Relaxed point defects in ScO6Ti8 (P-3m1)

Each is one defect in a periodic cell, named by the atoms that it adds and removes. Nearby atoms may have rearranged, and its site needn't be the most stable one. Unless it was free, the lattice is the bulk crystal's, which may come from another functional.

One interstitial He atom (HeO48Sc8Ti64, net moment 1.5 μB), relaxed in r2SCAN with the lattice free:
121
Lattice="5.9246 5.1605 0.0339 11.8493 0 0 23.6986 5.0159 -22.3147" pbc="T T T"
He 25.18 5.869 -21.702
O 29.615 6.736 -20.964
O 32.593 6.736 -20.964
O 31.104 9.222 -20.95
O 28.141 9.306 -20.954
O 34.068 9.306 -20.954
O 26.718 6.759 -20.932
O 35.491 6.759 -20.932
O 37.029 9.294 -20.919
Ti 31.104 5.858 -19.671
Ti 25.18 5.867 -19.573
Ti 28.151 5.86 -19.644
Ti 34.057 5.86 -19.644
Ti 26.661 8.445 -19.629
Ti 29.623 8.438 -19.624
Ti 32.586 8.438 -19.624
Ti 35.548 8.445 -19.629
Ti 20.732 4.958 -17.431
Ti 23.693 4.955 -17.428
Ti 26.667 4.955 -17.428
Ti 29.627 4.958 -17.431
Ti 28.141 7.548 -17.4
Ti 31.104 7.548 -17.406
Ti 34.068 7.548 -17.4
Ti 25.18 7.556 -17.388
O 20.736 6.641 -16.205
O 23.697 6.635 -16.201
O 26.662 6.635 -16.201
O 29.624 6.641 -16.205
O 19.255 4.186 -16.042
O 22.218 4.182 -16.044
O 25.18 4.178 -16.043
O 28.142 4.182 -16.044
Ti 19.255 6.087 -14.809
Ti 22.217 6.088 -14.808
Ti 25.18 6.087 -14.811
Ti 28.143 6.088 -14.808
Ti 23.696 8.291 -14.84
Ti 26.664 8.291 -14.84
Ti 29.623 8.29 -14.837
Ti 32.586 8.29 -14.837
O 17.774 5.038 -13.64
O 20.736 5.038 -13.64
O 23.699 5.038 -13.64
O 26.661 5.038 -13.64
O 22.219 7.738 -13.444
O 25.18 7.737 -13.447
O 28.141 7.738 -13.444
O 31.104 7.738 -13.444
Ti 16.294 4.254 -12.244
Ti 19.255 4.254 -12.244
Ti 22.216 4.254 -12.244
Ti 25.18 4.254 -12.244
Ti 17.774 6.825 -12.242
Ti 20.736 6.825 -12.242
Ti 23.698 6.825 -12.239
Ti 26.661 6.825 -12.239
Ti 14.812 3.353 -10.036
Ti 17.774 3.351 -10.032
Ti 20.736 3.351 -10.032
Ti 23.698 3.353 -10.036
Ti 16.293 5.922 -10.031
Ti 19.255 5.923 -10.031
Ti 22.217 5.922 -10.031
Ti 25.18 5.923 -10.031
O 10.37 2.438 -8.831
O 13.33 2.441 -8.83
O 16.291 2.438 -8.831
O 19.255 2.435 -8.83
O 14.811 5.138 -8.636
O 17.774 5.14 -8.636
O 20.736 5.14 -8.636
O 23.699 5.138 -8.636
Ti 13.33 4.091 -7.464
Ti 16.291 4.089 -7.468
Ti 19.255 4.088 -7.472
Ti 22.219 4.089 -7.468
Ti 8.889 1.886 -7.438
Ti 11.848 1.887 -7.437
Ti 14.813 1.887 -7.437
Ti 17.772 1.886 -7.438
O 13.33 5.993 -6.237
O 16.294 5.996 -6.236
O 19.255 5.998 -6.237
O 22.217 5.996 -6.236
O 11.848 3.54 -6.071
O 14.813 3.54 -6.071
O 17.777 3.543 -6.078
O 20.733 3.543 -6.078
Ti 7.406 2.625 -4.883
Ti 10.366 2.629 -4.88
Ti 13.33 2.634 -4.874
Ti 16.295 2.629 -4.88
Ti 17.771 5.222 -4.851
Ti 20.739 5.222 -4.851
Ti 11.852 5.226 -4.846
Ti 14.809 5.226 -4.846
Ti 11.851 1.732 -2.664
Ti 14.81 1.732 -2.664
Ti 5.925 1.737 -2.639
Ti 8.887 1.737 -2.639
Ti 7.406 4.316 -2.65
Ti 10.374 4.314 -2.62
Ti 13.33 4.318 -2.603
Ti 16.287 4.314 -2.62
O 7.406 0.89 -1.351
O 13.33 0.863 -1.39
O 4.455 0.875 -1.342
O 10.356 0.875 -1.342
O 11.827 3.432 -1.335
O 14.834 3.432 -1.335
O 5.946 3.45 -1.326
O 8.866 3.45 -1.326
Sc 4.448 2.576 0.011
Sc 7.406 2.55 0.015
Sc 10.364 2.576 0.011
Sc 13.33 2.686 -0.026
Sc 8.976 5.122 -0.012
Sc 17.685 5.122 -0.012
Sc 11.88 5.156 0.028
Sc 14.781 5.156 0.028
